Relaxed structures: Ni(111) on La2SiO5(−101) (X1 oxyorthosilicate structure)

The metal film is strained to fit the substrate, and the learned potential PET-MAD placed it. DFT then relaxed the substrate's upper half and the film's two nearest planes, with the rest of the film rigid.

The substrate's slab alone (32 La, 80 O and 16 Si atoms), relaxed in r2SCAN+rVV10:
128
Lattice="0 7.4629 0 -19.4094 0 0 0 0 30.3841" pbc="T T F"
O -10.854 0.617 5.5
O -1.15 0.617 5.5
O -14.303 3.894 5.761
O -4.599 3.894 5.761
O -16.841 2.738 5.928
O -7.136 2.738 5.928
O -12.169 5.598 6.047
O -2.465 5.598 6.047
O -16.858 6.543 6.165
O -7.154 6.543 6.165
La -18.278 0.905 6.425
La -8.573 0.905 6.425
La -12.216 2.685 6.361
La -2.511 2.685 6.361
Si -11.403 6.926 6.542
Si -1.699 6.926 6.542
Si -15.403 3.066 6.633
Si -5.698 3.066 6.633
La -14.547 6.151 6.825
La -4.842 6.151 6.825
La -18.116 4.7 6.858
La -8.412 4.7 6.858
O -9.968 2.878 7.126
O -0.263 2.878 7.126
O -14.626 1.775 7.206
O -4.922 1.775 7.206
O -10.046 6.518 7.402
O -0.341 6.518 7.402
O -12.476 0.322 7.454
O -2.771 0.322 7.454
O -15.847 4.211 7.765
O -6.142 4.211 7.765
O -12.368 3.203 8.635
O -2.663 3.203 8.635
O -18.174 0.986 8.927
O -8.469 0.986 8.927
O -15.762 7.144 8.937
O -6.057 7.144 8.937
O -13.64 5.603 9.116
O -3.936 5.603 9.116
O -18.331 4.664 9.195
O -8.627 4.664 9.195
La -13.679 1.091 9.443
La -3.975 1.091 9.443
La -10.063 2.798 9.576
La -0.358 2.798 9.576
Si -12.899 4.317 9.734
Si -3.194 4.317 9.734
Si -16.83 0.577 9.789
Si -7.126 0.577 9.789
La -9.979 6.537 9.946
La -0.274 6.537 9.946
La -16.055 4.889 10.086
La -6.351 4.889 10.086
O -11.371 0.945 10.34
O -1.666 0.945 10.34
O -16.083 1.868 10.385
O -6.379 1.868 10.385
O -13.946 3.455 10.637
O -4.241 3.455 10.637
O -11.535 4.703 10.556
O -1.83 4.703 10.556
O -17.392 6.955 10.896
O -7.688 6.955 10.896
O -13.794 0.476 11.825
O -4.089 0.476 11.825
O -17.276 3.997 12.092
O -7.572 3.997 12.092
O -9.983 2.757 12.17
O -0.278 2.757 12.17
O -15.14 5.586 12.337
O -5.435 5.586 12.337
O -10.145 6.51 12.378
O -0.44 6.51 12.378
La -15.164 2.565 12.633
La -5.459 2.565 12.633
La -11.531 0.919 12.777
La -1.827 0.919 12.777
Si -14.383 6.872 12.933
Si -4.678 6.872 12.933
Si -18.325 3.138 12.997
Si -8.62 3.138 12.997
La -11.453 4.66 13.149
La -1.749 4.66 13.149
La -17.542 6.366 13.277
La -7.837 6.366 13.277
O -12.889 2.792 13.524
O -3.185 2.792 13.524
O -17.587 1.849 13.611
O -7.882 1.849 13.611
O -15.453 0.316 13.773
O -5.749 0.316 13.773
O -13.049 6.458 13.808
O -3.345 6.458 13.808
O -18.853 4.252 14.097
O -9.149 4.252 14.097
O -15.372 3.244 14.95
O -5.667 3.244 14.95
O -11.472 0.939 15.321
O -1.767 0.939 15.321
O -18.752 7.122 15.27
O -9.047 7.122 15.27
O -16.592 5.681 15.511
O -6.887 5.681 15.511
O -11.543 4.575 15.602
O -1.838 4.575 15.602
La -16.675 1.304 15.894
La -6.971 1.304 15.894
La -13.104 2.756 15.861
La -3.399 2.756 15.861
Si -15.816 4.388 16.082
Si -6.112 4.388 16.082
Si -10.115 0.525 16.181
Si -0.411 0.525 16.181
La -12.947 6.553 16.301
La -3.242 6.553 16.301
La -19.009 4.769 16.372
La -9.305 4.769 16.372
O -14.366 0.915 16.554
O -4.661 0.915 16.554
O -19.047 1.847 16.677
O -9.342 1.847 16.677
O -14.38 4.715 16.789
O -4.676 4.715 16.789
O -16.913 3.557 16.953
O -7.208 3.557 16.953
O -10.67 6.842 17.226
O -0.965 6.842 17.226

The strained film alone (108 Ni atoms), relaxed in r2SCAN+rVV10:
108
Lattice="0 7.4629 0 -19.4094 0 0 0 0 30.3841" pbc="T T F"
Ni -17.055 0.184 19.387
Ni -1.959 0.461 19.387
Ni -6.272 0.737 19.387
Ni -10.585 1.014 19.387
Ni -14.898 1.29 19.387
Ni -19.211 1.566 19.387
Ni -4.115 1.843 19.387
Ni -8.428 2.119 19.387
Ni -12.742 2.396 19.387
Ni -17.055 2.672 19.387
Ni -1.959 2.949 19.387
Ni -6.272 3.225 19.387
Ni -10.585 3.501 19.387
Ni -14.898 3.778 19.387
Ni -19.211 4.054 19.387
Ni -4.115 4.331 19.387
Ni -8.428 4.607 19.387
Ni -12.742 4.883 19.387
Ni -17.055 5.16 19.387
Ni -1.959 5.436 19.387
Ni -6.272 5.713 19.387
Ni -10.585 5.989 19.387
Ni -14.898 6.265 19.387
Ni -19.211 6.542 19.387
Ni -4.115 6.818 19.387
Ni -8.428 7.095 19.387
Ni -12.742 7.371 19.387
Ni -15.621 0.052 21.349
Ni -0.524 0.328 21.349
Ni -4.838 0.605 21.349
Ni -9.151 0.881 21.349
Ni -13.464 1.158 21.349
Ni -17.777 1.434 21.349
Ni -2.681 1.71 21.349
Ni -6.994 1.987 21.349
Ni -11.307 2.263 21.349
Ni -15.621 2.54 21.349
Ni -0.524 2.816 21.349
Ni -4.838 3.092 21.349
Ni -9.151 3.369 21.349
Ni -13.464 3.645 21.349
Ni -17.777 3.922 21.349
Ni -2.681 4.198 21.349
Ni -6.994 4.474 21.349
Ni -11.307 4.751 21.349
Ni -15.621 5.027 21.349
Ni -0.524 5.304 21.349
Ni -4.838 5.58 21.349
Ni -9.151 5.856 21.349
Ni -13.464 6.133 21.349
Ni -17.777 6.409 21.349
Ni -2.681 6.686 21.349
Ni -6.994 6.962 21.349
Ni -11.307 7.239 21.349
Ni -18.506 0.194 23.318
Ni -3.409 0.47 23.318
Ni -7.723 0.746 23.318
Ni -12.036 1.023 23.318
Ni -16.349 1.299 23.318
Ni -1.253 1.576 23.318
Ni -5.566 1.852 23.318
Ni -9.879 2.129 23.318
Ni -14.192 2.405 23.318
Ni -18.506 2.681 23.318
Ni -3.409 2.958 23.318
Ni -7.723 3.234 23.318
Ni -12.036 3.511 23.318
Ni -16.349 3.787 23.318
Ni -1.253 4.063 23.318
Ni -5.566 4.34 23.318
Ni -9.879 4.616 23.318
Ni -14.192 4.893 23.318
Ni -18.506 5.169 23.318
Ni -3.409 5.445 23.318
Ni -7.723 5.722 23.318
Ni -12.036 5.998 23.318
Ni -16.349 6.275 23.318
Ni -1.253 6.551 23.318
Ni -5.566 6.827 23.318
Ni -9.879 7.104 23.318
Ni -14.192 7.38 23.318
Ni -17.068 0.102 25.319
Ni -1.972 0.378 25.319
Ni -6.285 0.654 25.319
Ni -10.598 0.931 25.319
Ni -14.911 1.207 25.319
Ni -19.224 1.484 25.319
Ni -4.128 1.76 25.319
Ni -8.441 2.036 25.319
Ni -12.755 2.313 25.319
Ni -17.068 2.589 25.319
Ni -1.972 2.866 25.319
Ni -6.285 3.142 25.319
Ni -10.598 3.418 25.319
Ni -14.911 3.695 25.319
Ni -19.224 3.971 25.319
Ni -4.128 4.248 25.319
Ni -8.441 4.524 25.319
Ni -12.755 4.8 25.319
Ni -17.068 5.077 25.319
Ni -1.972 5.353 25.319
Ni -6.285 5.63 25.319
Ni -10.598 5.906 25.319
Ni -14.911 6.182 25.319
Ni -19.224 6.459 25.319
Ni -4.128 6.735 25.319
Ni -8.441 7.012 25.319
Ni -12.755 7.288 25.319
